Relaxed structures: F-43m ZnS(100) on Fm-3m CdO(100)

4 cells of ZnS(100) on 5 of CdO(100), with [01-1] along [01-3]; the film is strained by −2.0% and −2.0% in the plane and +2.5% along its normal. The learned potential PET-MAD placed the film on the substrate, for up to three pairs of terminations. DFT then relaxed up to 6 Å on each side of the interface, with the rest of the substrate held and the rest of the film rigid, and the same atoms of each slab alone.

The interface (50 Cd, 50 O, 28 S and 28 Zn atoms), relaxed in r2SCAN+rVV10:
156
Lattice="3.3274 6.6548 0 -6.6548 3.3274 0 0 0 56" pbc="T T F"
Cd -1.663 1.662 7.621
O -3.328 3.326 7.613
O 0 3.326 7.613
Cd -4.99 4.989 7.621
Cd -1.663 4.989 7.621
Cd 1.665 4.989 7.621
O -3.328 6.654 7.613
O 0 6.654 7.613
O 3.327 6.654 7.613
Cd -1.663 8.317 7.621
Cd -3.33 3.325 9.944
Cd -0.003 3.325 9.944
Cd -3.33 6.653 9.944
Cd -0.003 6.653 9.944
Cd 3.325 6.653 9.944
O -1.668 1.662 9.957
O -4.995 4.989 9.957
O -1.668 4.989 9.957
O 1.66 4.989 9.957
O -1.668 8.317 9.957
O 0 0 12.285
Cd -1.664 1.664 12.285
O -3.327 3.327 12.285
O 0 3.327 12.285
Cd -4.991 4.991 12.285
Cd -1.664 4.991 12.285
Cd 1.664 4.991 12.285
O -3.327 6.655 12.285
O 0 6.655 12.285
Cd -1.664 8.319 12.285
Cd 0 0 14.638
O -1.664 1.664 14.638
Cd -3.327 3.327 14.638
Cd 0 3.327 14.638
O -4.991 4.991 14.638
O -1.664 4.991 14.638
O 1.664 4.991 14.638
Cd -3.327 6.655 14.638
Cd 0 6.655 14.638
O -1.664 8.319 14.638
O 0 0 16.991
Cd -1.664 1.664 16.991
O -3.327 3.327 16.991
O 0 3.327 16.991
Cd -4.991 4.991 16.991
Cd -1.664 4.991 16.991
Cd 1.664 4.991 16.991
O -3.327 6.655 16.991
O 0 6.655 16.991
Cd -1.664 8.319 16.991
Cd 0 0 19.343
O -1.664 1.664 19.343
Cd -3.327 3.327 19.343
Cd 0 3.327 19.343
O -4.991 4.991 19.343
O -1.664 4.991 19.343
O 1.664 4.991 19.343
Cd -3.327 6.655 19.343
Cd 0 6.655 19.343
O -1.664 8.319 19.343
O 0 0 21.696
Cd -1.664 1.664 21.696
O -3.327 3.327 21.696
O 0 3.327 21.696
Cd -4.991 4.991 21.696
Cd -1.664 4.991 21.696
Cd 1.664 4.991 21.696
O -3.327 6.655 21.696
O 0 6.655 21.696
Cd -1.664 8.319 21.696
Cd 0 0 24.049
O -1.664 1.664 24.049
Cd -3.327 3.327 24.049
Cd 0 3.327 24.049
O -4.991 4.991 24.049
O -1.664 4.991 24.049
O 1.664 4.991 24.049
Cd -3.327 6.655 24.049
Cd 0 6.655 24.049
O -1.664 8.319 24.049
Cd -1.652 1.642 26.333
Cd -1.67 5.008 26.327
O -3.371 3.298 26.351
O 0.048 3.351 26.353
Cd -4.994 4.985 26.378
Cd 1.678 4.991 26.416
O 0.007 6.651 26.393
Cd -1.673 8.31 26.42
O -3.327 6.708 26.46
O -3.331 9.92 26.47
O -1.644 4.971 28.545
O -1.678 1.688 28.557
Cd -0.067 3.269 28.65
Cd -3.267 3.379 28.645
O -4.994 4.978 28.641
Cd 0.018 6.64 28.736
Cd -0.026 0.089 28.886
Cd -3.296 6.548 28.858
O -1.6 8.273 28.942
O 1.622 5.002 28.976
Zn -1.201 8.619 30.841
Zn 1.229 4.526 30.85
S -2.511 1.415 31.554
S -6.112 3.323 31.585
S -0.842 4.879 31.553
S -3.84 6.469 31.569
Zn -1.65 3.147 32.877
Zn -4.959 4.885 32.893
Zn -0.027 6.485 33.022
Zn -3.315 8.208 33.048
S 0.018 2.353 34.301
S -3.314 4.004 34.287
S 1.653 5.674 34.39
S -1.66 7.357 34.395
Zn -0.81 0.708 35.71
Zn -4.134 2.382 35.72
Zn 0.823 3.988 35.723
Zn -2.506 5.651 35.708
S -2.489 1.519 37.092
S -5.816 3.183 37.092
S -0.825 4.847 37.092
S -4.152 6.51 37.092
Zn -1.657 3.183 38.468
Zn -4.984 4.847 38.468
Zn 0.007 6.51 38.468
Zn -3.32 8.174 38.468
S 0.007 2.351 39.844
S -3.32 4.015 39.844
S 1.671 5.678 39.844
S -1.657 7.342 39.844
Zn -0.825 0.687 41.221
Zn -4.152 2.351 41.221
Zn 0.839 4.015 41.221
Zn -2.489 5.678 41.221
S -2.489 1.519 42.597
S -5.816 3.183 42.597
S -0.825 4.847 42.597
S -4.152 6.51 42.597
Zn -1.655 3.182 43.952
Zn -4.983 4.846 43.972
Zn 0.009 6.51 43.972
Zn -3.319 8.173 43.952
S -0.005 2.358 45.344
S -3.306 4.005 45.343
S 1.685 5.669 45.343
S -1.669 7.349 45.344
Zn -0.827 0.688 46.726
Zn -4.155 2.353 46.728
Zn 0.836 4.016 46.728
Zn -2.491 5.679 46.726
S -2.593 1.315 48.149
S -4.256 6.306 48.149
S -5.709 3.405 48.152
S -0.718 5.069 48.152
Zn -1.655 3.192 48.378
Zn -3.319 8.184 48.378

The strained slab of F-43m ZnS(100) alone (28 S and 28 Zn atoms), relaxed in r2SCAN+rVV10:
56
Lattice="3.3274 6.6548 0 -6.6548 3.3274 0 0 0 30.24" pbc="T T F"
Zn -4.149 2.338 6.564
Zn 0.842 4.002 6.564
S -2.267 1.398 6.805
S -6.03 3.28 6.805
S -1.039 4.943 6.805
S -3.93 6.389 6.805
Zn -1.653 3.17 8.226
Zn -4.979 4.834 8.226
Zn 0.012 6.498 8.226
Zn -3.316 8.161 8.226
S 0.017 2.35 9.618
S -3.322 3.99 9.618
S 1.669 5.653 9.618
S -1.646 7.341 9.618
Zn -0.82 0.674 10.983
Zn -4.147 2.337 11.001
Zn 0.844 4.001 11.001
Zn -2.483 5.665 10.983
S -2.484 1.505 12.367
S -5.811 3.168 12.367
S -0.82 4.832 12.367
S -4.147 6.496 12.367
Zn -1.652 3.168 13.743
Zn -4.979 4.832 13.743
Zn 0.012 6.496 13.743
Zn -3.316 8.159 13.743
S 0.012 2.336 15.119
S -3.316 4 15.119
S 1.675 5.664 15.119
S -1.652 7.328 15.119
Zn -0.82 0.673 16.495
Zn -4.147 2.336 16.495
Zn 0.844 4 16.495
Zn -2.484 5.664 16.495
S -2.484 1.505 17.871
S -5.811 3.168 17.871
S -0.82 4.832 17.871
S -4.147 6.496 17.871
Zn -1.651 3.168 19.226
Zn -4.978 4.832 19.247
Zn 0.013 6.495 19.247
Zn -3.314 8.159 19.226
S -0.001 2.343 20.619
S -3.301 3.99 20.618
S 1.69 5.654 20.618
S -1.664 7.334 20.619
Zn -0.822 0.673 22.001
Zn -4.15 2.338 22.003
Zn 0.841 4.002 22.003
Zn -2.486 5.665 22.001
S -2.588 1.3 23.424
S -5.704 3.39 23.426
S -0.713 5.054 23.426
S -4.252 6.291 23.424
Zn -1.65 3.178 23.652
Zn -3.314 8.169 23.652

The interface (50 Cd, 50 O, 28 S and 28 Zn atoms), relaxed in r2SCAN+rVV10:
156
Lattice="3.3274 6.6548 0 -6.6548 3.3274 0 0 0 57.6" pbc="T T F"
Cd -1.663 1.662 7.084
O -3.328 3.326 7.077
O 0 3.326 7.077
Cd -4.99 4.989 7.084
Cd -1.663 4.989 7.084
Cd 1.665 4.989 7.084
O -3.328 6.654 7.077
O 0 6.654 7.077
O 3.327 6.654 7.077
Cd -1.663 8.317 7.084
O -1.668 1.662 9.42
Cd -3.33 3.325 9.408
Cd -0.003 3.325 9.408
O -4.995 4.989 9.42
O -1.668 4.989 9.42
O 1.66 4.989 9.42
Cd -3.33 6.653 9.408
Cd -0.003 6.653 9.408
Cd 3.325 6.653 9.408
O -1.668 8.317 9.42
O 0 0 11.748
Cd -1.664 1.664 11.748
O -3.327 3.327 11.748
O 0 3.327 11.748
Cd -4.991 4.991 11.748
Cd -1.664 4.991 11.748
Cd 1.664 4.991 11.748
O -3.327 6.655 11.748
O 0 6.655 11.748
Cd -1.664 8.319 11.748
Cd 0 0 14.101
O -1.664 1.664 14.101
Cd -3.327 3.327 14.101
Cd 0 3.327 14.101
O -4.991 4.991 14.101
O -1.664 4.991 14.101
O 1.664 4.991 14.101
Cd -3.327 6.655 14.101
Cd 0 6.655 14.101
O -1.664 8.319 14.101
O 0 0 16.454
Cd -1.664 1.664 16.454
O -3.327 3.327 16.454
O 0 3.327 16.454
Cd -4.991 4.991 16.454
Cd -1.664 4.991 16.454
Cd 1.664 4.991 16.454
O -3.327 6.655 16.454
O 0 6.655 16.454
Cd -1.664 8.319 16.454
Cd 0 0 18.807
O -1.664 1.664 18.807
Cd -3.327 3.327 18.807
Cd 0 3.327 18.807
O -4.991 4.991 18.807
O -1.664 4.991 18.807
O 1.664 4.991 18.807
Cd -3.327 6.655 18.807
Cd 0 6.655 18.807
O -1.664 8.319 18.807
O 0 0 21.16
Cd -1.664 1.664 21.16
O -3.327 3.327 21.16
O 0 3.327 21.16
Cd -4.991 4.991 21.16
Cd -1.664 4.991 21.16
Cd 1.664 4.991 21.16
O -3.327 6.655 21.16
O 0 6.655 21.16
Cd -1.664 8.319 21.16
Cd 0 0 23.512
O -1.664 1.664 23.512
Cd -3.327 3.327 23.512
Cd 0 3.327 23.512
O -4.991 4.991 23.512
O -1.664 4.991 23.512
O 1.664 4.991 23.512
Cd -3.327 6.655 23.512
Cd 0 6.655 23.512
O -1.664 8.319 23.512
O -3.31 3.325 25.828
Cd -4.992 4.993 25.827
O -3.324 6.659 25.841
O 3.309 6.654 25.832
Cd -1.66 8.318 25.833
Cd -1.664 1.662 25.853
O -0.004 3.336 25.864
Cd -1.659 4.995 25.859
Cd 1.659 4.986 25.864
O 0.004 6.644 25.87
Cd 0 0.004 28.149
Cd -3.327 3.326 28.143
O -4.968 4.976 28.109
O -1.679 8.357 28.127
O -1.666 1.656 28.201
Cd -0.005 3.323 28.207
O -1.677 4.988 28.216
O 1.674 4.977 28.233
Cd 0.007 6.649 28.214
Cd -3.323 6.657 28.168
S 0.896 2.175 30.875
S -1.156 7.281 30.864
Zn 0.055 1.001 32.501
Zn 1.39 3.503 32.521
Zn -1.587 5.922 32.505
Zn -0.381 8.505 32.488
S -1.824 1.416 33.773
S -5.146 3.078 33.825
S -0.108 4.719 33.799
S -3.429 6.381 33.848
Zn -0.988 3.072 35.185
Zn -4.274 4.715 35.21
Zn 0.723 6.39 35.186
Zn -2.641 8.072 35.212
S 0.691 2.236 36.562
S -2.621 3.894 36.583
S 2.359 5.566 36.581
S -0.954 7.224 36.565
Zn -0.131 0.571 37.949
Zn -3.458 2.234 37.949
Zn 1.533 3.898 37.949
Zn -1.795 5.562 37.949
S -1.795 1.403 39.325
S -5.122 3.066 39.325
S -0.131 4.73 39.325
S -3.459 6.394 39.325
Zn -0.963 3.066 40.701
Zn -4.29 4.73 40.701
Zn 0.701 6.394 40.701
Zn -2.627 8.057 40.701
S 0.701 2.234 42.077
S -2.627 3.898 42.077
S 2.365 5.562 42.077
S -0.963 7.225 42.077
Zn -0.131 0.571 43.453
Zn -3.458 2.234 43.453
Zn 1.533 3.898 43.453
Zn -1.795 5.562 43.453
S -1.795 1.402 44.84
S -5.122 3.066 44.814
S -0.131 4.73 44.814
S -3.458 6.393 44.84
Zn -0.953 3.087 46.201
Zn -4.301 4.709 46.202
Zn 0.69 6.373 46.202
Zn -2.617 8.078 46.201
S 0.699 2.234 47.587
S -2.626 3.899 47.587
S 2.365 5.563 47.587
S -0.964 7.225 47.587
Zn -0.52 0.766 48.894
Zn -3.076 2.045 48.891
Zn -2.183 5.757 48.894
Zn -4.739 7.036 48.891
S -1.798 1.407 50.517
S -3.462 6.398 50.517

The strained slab of F-43m ZnS(100) alone (28 S and 28 Zn atoms), relaxed in r2SCAN+rVV10:
56
Lattice="3.3274 6.6548 0 -6.6548 3.3274 0 0 0 33.6" pbc="T T F"
S 0.696 2.236 6.964
S -0.974 7.23 6.965
Zn 0.069 0.962 8.601
Zn -3.654 1.837 8.602
Zn 1.343 3.498 8.602
Zn -1.59 5.951 8.601
S -1.794 1.399 9.915
S -5.121 3.064 9.916
S -0.126 4.726 9.915
S -3.454 6.388 9.916
Zn -0.982 3.074 11.3
Zn -4.267 4.716 11.303
Zn 0.724 6.38 11.302
Zn -2.646 8.065 11.3
S 0.702 2.231 12.663
S -2.624 3.894 12.684
S 2.367 5.558 12.684
S -0.961 7.222 12.663
Zn -0.128 0.567 14.047
Zn -3.456 2.23 14.047
Zn 1.535 3.894 14.047
Zn -1.792 5.558 14.047
S -1.792 1.399 15.423
S -5.12 3.062 15.423
S -0.128 4.726 15.423
S -3.456 6.39 15.423
Zn -0.96 3.062 16.799
Zn -4.288 4.726 16.799
Zn 0.704 6.39 16.799
Zn -2.624 8.053 16.799
S 0.704 2.23 18.176
S -2.624 3.894 18.176
S 2.367 5.558 18.176
S -0.96 7.221 18.176
Zn -0.128 0.567 19.552
Zn -3.456 2.23 19.552
Zn 1.535 3.894 19.552
Zn -1.792 5.558 19.552
S -1.792 1.398 20.938
S -5.12 3.062 20.913
S -0.128 4.726 20.913
S -3.456 6.389 20.938
Zn -0.951 3.083 22.3
Zn -4.298 4.705 22.301
Zn 0.693 6.369 22.301
Zn -2.614 8.074 22.3
S 0.702 2.23 23.685
S -2.623 3.895 23.686
S 2.368 5.559 23.686
S -0.962 7.221 23.685
Zn -0.517 0.762 24.992
Zn -3.073 2.041 24.989
Zn -2.181 5.753 24.992
Zn -4.737 7.032 24.989
S -1.796 1.403 26.615
S -3.459 6.394 26.615
